Relaxed point defects in Hf5NiSb3 (P63/mcm)

Each is one defect in a periodic cell, named by the atoms that it adds and removes. Nearby atoms may have rearranged, and its site needn't be the most stable one. Unless it was free, the lattice is the bulk crystal's, which may come from another functional.

One interstitial O atom (Hf10Ni2OSb6), relaxed in r2SCAN with the lattice free:
19
Lattice="-0.0135 -0.0234 -5.8428 -8.5665 -0.012 -0.0197 -4.2729 7.4248 0.0198" pbc="T T T"
Hf -4.347 2.363 -5.798
Hf -8.619 4.829 -5.798
Ni -4.319 7.344 -5.59
Hf -1.28 2.011 -4.493
Hf -10.457 7.309 -4.493
Sb -2.685 4.544 -4.412
Hf -5.456 5.374 -4.362
Sb -7.561 7.359 -4.412
Sb -7.013 2.677 -4.192
Ni -8.28 0.483 -3.223
Hf -4.304 2.454 -2.916
Hf -8.562 4.912 -2.916
O -4.86 6.406 -2.658
Sb -1.735 2.893 -1.513
Sb -9.466 7.356 -1.513
Hf -3.385 5.611 -1.408
Hf -6.287 7.286 -1.408
Sb -6.1 4.258 -1.316
Hf -7.548 1.75 -1.156
